Relaxed surfaces of Ac2MgSiN4 (P3121)

Miller indices refer to the conventional cell with roughly a = 5.7 Å, c = 13.0 Å. A slab's termination, or an adsorbate's site, needn't be the most stable one. Unless it was free, the lattice is the bulk crystal's, which may come from another functional.

A (10-12) slab (18 Ac, 9 Mg, 36 N and 9 Si atoms), relaxed in r2SCAN+rVV10:
72
Lattice="5.7444 0 0 0 16.5176 0 0 0 28.8315" pbc="T T F"
N 3.475 7.999 8.205
Ac 2.111 9.844 8.468
N 3.496 11.745 9.312
Ac 1.912 6.208 9.469
Si 4.527 7.6 9.496
Mg 1.669 15.6 9.711
N 4.555 5.856 9.8
N 0.407 8.247 9.796
Ac 4.653 14.009 9.792
N 1.377 13.649 10.095
N 3.395 16.251 10.302
Mg 5.109 4.115 10.519
Si 2.365 12.297 10.543
N 3.478 8.183 10.889
N 0.399 16.378 11.104
Ac 1.875 2.009 11.169
N 4.63 2.29 11.16
Ac 4.76 10.39 11.211
N 1.581 10.908 11.195
Si 4.556 0.519 11.335
Mg 1.675 8.842 11.445
N 1.112 4.721 11.619
N 3.521 12.957 11.812
Ac 4.912 6.658 12.393
Ac 2.005 14.884 12.557
N 3.829 0.316 12.967
N 0.625 8.702 13.142
Si 1.72 4.493 13.265
Mg 4.565 12.785 13.541
N 1.725 2.714 13.563
Ac 4.766 2.889 13.69
N 3.286 5.09 13.728
N 4.43 10.69 13.844
Ac 1.905 11.193 13.789
Mg 2.456 1.023 14.416
Si 5.286 9.282 14.416
N 0.573 13.418 14.372
N 0.573 5.145 14.459
Ac 1.905 7.37 15.042
N 4.43 7.873 14.988
N 3.286 13.474 15.103
Ac 4.766 15.674 15.142
Mg 4.565 5.779 15.29
N 1.725 15.849 15.269
Si 1.72 14.07 15.567
N 0.625 9.861 15.69
N 3.829 1.729 15.864
Ac 2.005 3.679 16.274
Ac 4.912 11.905 16.438
N 3.521 5.606 17.019
N 1.112 13.842 17.213
Mg 1.675 9.721 17.387
Si 4.556 1.526 17.496
N 1.581 7.656 17.637
Ac 4.76 8.174 17.62
Ac 1.875 0.037 17.662
N 0.399 2.185 17.728
N 4.63 16.273 17.672
N 3.478 10.38 17.942
Si 2.365 6.266 18.289
Mg 5.109 14.448 18.313
N 3.395 2.312 18.529
N 1.377 4.914 18.736
Ac 4.653 4.554 19.04
N 0.407 10.316 19.035
N 4.555 12.707 19.032
Mg 1.669 2.963 19.12
Si 4.527 10.963 19.335
Ac 1.912 12.355 19.362
N 3.496 6.818 19.519
Ac 2.111 8.719 20.364
N 3.475 10.564 20.627

A (11-24) slab (30 Ac, 15 Mg, 60 N and 15 Si atoms), relaxed in r2SCAN+rVV10 with the first 44 atoms held:
120
Lattice="9.9497 0 0 0 17.4879 0 0 0 26.627" pbc="T T F"
Mg 2.104 3.651 11.348
N 0.682 13.414 11.295
N 1.621 16.624 11.277
Si 2.091 12.39 11.354
Ac 6.705 7.877 11.517
Ac 6.699 16.627 11.507
N 7.943 1.505 11.582
N 7.669 10.288 11.859
Si 2.884 0.102 12.075
N 2.281 1.776 12.062
Mg 2.871 8.851 12.07
N 2.007 10.8 12.062
Ac 8.22 4.332 12.237
N 3.649 4.824 12.231
Ac 8.226 13.085 12.231
N 3.354 13.313 12.201
N 9.29 6.934 12.832
Ac 9.943 0.715 13.046
Ac 0.006 9.458 13.045
N 6.3 5.929 13.194
N 9.268 15.622 13.219
N 5.635 3.158 13.352
Si 4.975 4.81 13.363
Mg 4.975 13.545 13.373
N 6.596 14.737 13.443
Mg 7.078 1.764 13.514
Si 7.066 10.503 13.519
N 5.657 11.527 13.46
Ac 1.73 5.99 13.683
Ac 1.724 14.74 13.673
N 2.968 17.106 13.748
N 2.694 8.401 14.025
Mg 7.846 6.964 14.236
N 6.982 8.913 14.228
Si 7.858 15.704 14.241
N 7.256 17.377 14.227
Ac 3.245 2.445 14.403
N 8.624 2.937 14.396
Ac 3.251 11.198 14.396
N 8.329 11.426 14.367
N 4.315 5.047 14.998
Ac 4.981 7.571 15.21
Ac 4.969 16.316 15.212
N 1.325 4.043 15.36
Ac 8.177 8.442 7.987
N 3.491 8.278 8.301
N 9.418 10.442 8.696
Ac 0.098 4.253 8.876
Ac 0.035 12.841 8.916
Mg 5.382 17.138 8.934
N 6.359 9.491 8.963
Si 4.965 8.425 9.132
N 9.538 1.935 9.228
N 2.454 3.394 9.337
Ac 1.877 9.675 9.324
N 5.599 15.157 9.322
Ac 1.737 1.078 9.354
N 6.578 1.058 9.365
Mg 7.066 5.535 9.358
N 5.621 6.799 9.364
Si 7.003 14.267 9.506
N 2.52 12.291 9.64
N 7.148 12.63 9.815
Si 7.934 1.975 9.889
N 7.492 3.705 9.889
Ac 3.245 6.136 9.856
N 8.719 6.802 9.894
Mg 7.775 10.709 9.862
N 8.38 15.055 10.035
Ac 3.275 14.855 10.189
Ac 5.022 2.561 10.745
N 4.413 8.912 10.8
Ac 4.984 11.295 10.792
N 1.393 7.764 11.037
N 4.27 17.432 10.979
N 0.58 5.022 11.175
Si 0.02 6.712 11.166
Mg 0.005 15.44 11.191
N 1.584 12.837 15.406
N 4.286 13.753 15.392
Mg 0.017 11.623 15.495
N 0.697 1.297 15.584
Si 9.943 2.948 15.568
Si 2.138 8.614 15.699
N 0.776 9.696 15.656
Ac 6.644 12.802 15.741
Ac 6.656 4.162 15.791
Mg 2.101 17.339 15.797
N 7.958 15.224 15.946
N 7.676 6.41 16.131
N 2.123 15.426 16.219
N 1.941 7.016 16.29
Mg 2.871 5.169 16.376
Si 2.812 13.813 16.357
Ac 8.227 0.541 16.501
N 3.459 9.59 16.531
N 3.71 1.127 16.687
Ac 8.362 9.235 16.664
N 9.348 3.164 17.275
Si 5.227 0.978 17.431
N 6.405 2.152 17.493
Ac 0.135 5.865 17.519
Ac 0.173 14.268 17.514
N 5.902 16.939 17.515
N 9.413 11.712 17.588
Mg 5.177 9.606 17.69
N 6.683 10.977 17.729
Si 7.192 6.705 17.82
N 5.673 7.623 17.779
Mg 6.826 15.247 17.819
N 2.508 13.148 17.909
Ac 1.866 2.447 17.965
Ac 1.842 10.937 17.967
N 2.832 4.532 18.295
Si 7.877 12.033 18.269
Mg 7.667 3.374 18.446
N 8.588 7.501 18.415
N 6.734 5.136 18.49
N 7.67 13.65 18.531
Ac 4.6 5.906 19.191

A (11-24) slab (30 Ac, 15 Mg, 60 N and 15 Si atoms), relaxed in r2SCAN+rVV10 with the first 41 atoms held:
120
Lattice="9.9497 0 0 0 17.4879 0 0 0 26.5012" pbc="T T F"
N 1.621 2.91 11.307
N 0.682 17.188 11.324
Mg 2.104 7.425 11.378
Si 2.091 16.164 11.383
Ac 6.699 2.913 11.537
Ac 6.705 11.651 11.546
N 7.943 5.279 11.612
N 7.669 14.062 11.889
Si 2.884 3.876 12.105
N 2.281 5.55 12.091
Mg 2.871 12.625 12.1
N 2.007 14.574 12.092
N 3.354 17.087 12.231
Ac 8.22 8.106 12.267
N 3.649 8.598 12.26
Ac 8.226 16.858 12.26
N 9.29 10.708 12.861
Ac 9.943 4.489 13.076
Ac 0.006 13.232 13.074
N 9.268 1.908 13.248
N 6.3 9.703 13.224
N 5.635 6.932 13.381
Si 4.975 8.584 13.392
Mg 4.975 17.319 13.403
N 6.596 1.023 13.472
Mg 7.078 5.538 13.543
Si 7.066 14.277 13.549
N 5.657 15.301 13.49
Ac 1.724 1.026 13.702
Ac 1.73 9.764 13.712
N 2.968 3.392 13.777
N 2.694 12.175 14.054
Si 7.858 1.989 14.27
N 7.256 3.663 14.257
Mg 7.846 10.738 14.265
N 6.982 12.687 14.257
Ac 3.245 6.219 14.432
N 8.624 6.711 14.426
Ac 3.251 14.972 14.426
N 8.329 15.2 14.396
N 4.315 8.821 15.027
Ac 8.225 3.503 7.99
Ac 8.155 12.217 8.01
N 3.522 12.048 8.323
N 3.1 3.009 8.36
N 9.43 14.173 8.702
Ac 0.159 7.935 8.905
Ac 0.167 16.567 8.881
Mg 4.954 3.481 8.96
N 9.308 5.395 8.962
N 6.362 13.312 9.001
N 6.636 4.644 9.234
Si 4.981 12.223 9.165
N 5.815 1.559 9.37
Ac 1.844 4.707 9.36
N 2.483 7.305 9.365
Mg 7.095 9.293 9.365
N 5.674 10.599 9.391
Ac 1.872 13.396 9.356
Si 7.184 0.644 9.463
N 8.61 1.598 9.63
N 2.505 15.978 9.664
N 7.393 16.526 9.845
Ac 3.272 1.2 9.924
Si 7.864 5.727 9.927
N 7.483 7.424 9.872
Ac 3.281 9.89 9.874
N 8.739 10.539 9.906
Mg 7.806 14.518 9.883
N 4.427 12.707 10.838
Ac 4.962 15.098 10.836
Ac 4.934 6.358 10.865
N 4.356 3.851 11.138
N 1.411 11.488 11.077
Mg 0.065 1.707 11.169
N 0.538 8.745 11.195
Si 0.023 10.459 11.189
Ac 4.913 11.369 15.223
Ac 4.856 2.511 15.252
N 1.311 7.773 15.335
N 4.289 17.46 15.436
N 0.662 5.008 15.541
Mg 0.026 15.399 15.531
N 1.581 16.6 15.451
Si 0.015 6.666 15.57
Si 2.092 12.35 15.732
N 0.735 13.444 15.677
Mg 2.087 3.615 15.804
Ac 6.73 7.898 15.785
Ac 6.655 16.634 15.767
N 7.994 1.502 15.971
N 2.194 1.696 16.246
N 7.882 10.278 16.179
N 1.888 10.743 16.281
Si 2.817 0.062 16.393
Ac 8.207 4.312 16.514
Mg 2.916 8.904 16.538
Ac 8.223 13.07 16.527
N 3.436 13.325 16.572
N 3.691 4.867 16.671
N 9.298 6.826 17.239
Si 5.205 4.775 17.408
N 5.92 3.263 17.514
N 6.337 6.005 17.489
Ac 0.2 0.569 17.553
Ac 0.159 9.344 17.565
N 9.41 15.47 17.618
Si 7.021 10.355 17.675
N 6.1 11.729 17.652
Mg 5.156 13.459 17.732
N 6.672 14.817 17.706
Mg 6.848 1.578 17.853
N 2.509 16.894 17.948
Ac 1.831 14.69 17.998
Ac 1.741 6.008 18.103
N 2.168 8.12 18.25
Si 7.881 15.838 18.279
Mg 7.678 7.118 18.506
N 7.692 17.454 18.545
N 7.461 9.058 18.581

A (10-12) slab (30 Ac, 15 Mg, 60 N and 15 Si atoms), relaxed in r2SCAN+rVV10 with the first 46 atoms held:
120
Lattice="5.7444 0 0 0 16.5176 0 0 0 36.7735" pbc="T T F"
N 0.555 5.151 14.673
N 4.425 7.898 15.032
N 3.244 13.413 15.019
Ac 1.881 7.362 15.134
Ac 4.742 15.626 15.13
N 1.698 15.81 15.141
Mg 4.53 5.798 15.384
Si 1.665 14.049 15.394
N 0.619 9.884 15.697
N 3.82 1.781 15.842
Ac 1.994 3.651 16.407
Ac 4.866 11.916 16.396
N 0.948 13.785 16.961
N 3.492 5.682 17.106
Si 4.537 1.517 17.409
Mg 1.658 9.768 17.419
Ac 4.753 8.205 17.668
N 4.57 16.274 17.662
Ac 1.87 16.458 17.672
N 0.372 2.153 17.783
N 1.552 7.668 17.77
N 3.427 10.416 18.129
Si 2.415 6.285 18.387
Mg 5.301 14.544 18.387
N 3.427 2.154 18.644
N 1.552 4.901 19.003
N 0.372 10.417 18.99
Ac 4.753 4.365 19.105
Ac 1.87 12.629 19.101
N 4.57 12.813 19.112
Mg 1.658 2.801 19.355
Si 4.537 11.053 19.365
N 3.492 6.887 19.668
N 0.948 15.302 19.813
Ac 4.866 0.654 20.378
Ac 1.994 8.919 20.367
N 3.82 10.789 20.932
N 0.619 2.686 21.077
Mg 4.53 6.772 21.389
Si 1.665 15.038 21.38
Ac 1.881 5.208 21.639
N 1.698 13.278 21.633
Ac 4.742 13.461 21.643
N 4.425 4.672 21.741
N 3.244 15.674 21.754
N 0.555 7.419 22.1
N 3.411 7.978 8.244
Ac 2.05 9.84 8.444
N 3.46 11.732 9.256
Ac 1.871 6.21 9.518
Si 4.483 7.59 9.526
Ac 4.627 14.012 9.747
Mg 1.648 15.639 9.659
N 4.518 5.855 9.836
N 0.363 8.247 9.797
N 1.359 13.67 10.019
N 3.376 16.267 10.29
Si 2.327 12.301 10.48
Mg 5.083 4.139 10.573
N 3.447 8.172 10.928
N 1.531 10.905 11.121
N 0.386 16.421 11.058
Ac 1.855 2.042 11.211
N 4.596 2.315 11.163
Ac 4.716 10.387 11.171
Si 4.539 0.544 11.318
Mg 1.635 8.839 11.443
N 3.479 12.937 11.747
N 1.023 4.77 11.762
Ac 4.86 6.679 12.457
Ac 1.991 14.916 12.482
N 3.827 0.341 12.957
N 0.615 8.691 13.159
Si 1.671 4.516 13.395
Mg 4.529 12.767 13.46
N 1.687 2.735 13.632
Ac 4.739 2.915 13.713
Ac 1.874 11.195 13.725
N 3.243 5.121 13.827
N 4.418 10.685 13.831
N 0.544 13.408 14.185
Mg 2.436 1.022 14.413
Si 5.279 9.29 14.421
Si 5.279 3.28 22.353
Mg 2.436 11.547 22.36
N 0.544 15.679 22.589
N 4.418 1.885 22.943
N 3.243 7.449 22.947
Ac 1.874 1.375 23.049
Ac 4.739 9.655 23.061
N 1.687 9.834 23.141
Mg 4.529 16.32 23.314
Si 1.671 8.054 23.378
N 0.615 3.879 23.614
N 3.827 12.229 23.817
Ac 4.86 5.89 24.317
Ac 1.991 14.172 24.291
N 1.023 7.799 25.012
N 3.479 16.151 25.026
Mg 1.635 3.73 25.331
Si 4.539 12.026 25.455
Ac 4.716 2.183 25.603
N 4.596 10.254 25.611
Ac 1.855 10.528 25.563
N 1.531 1.665 25.653
N 0.386 12.666 25.716
N 3.447 4.398 25.846
Mg 5.083 8.431 26.201
Si 2.327 0.269 26.294
N 3.376 12.82 26.483
N 1.359 15.417 26.754
N 4.518 6.715 26.938
N 0.363 4.323 26.977
Ac 4.627 15.076 27.026
Mg 1.648 13.449 27.114
Si 4.483 4.98 27.247
Ac 1.871 6.359 27.255
N 3.46 0.837 27.518
Ac 2.05 2.73 28.33
N 3.411 4.592 28.53
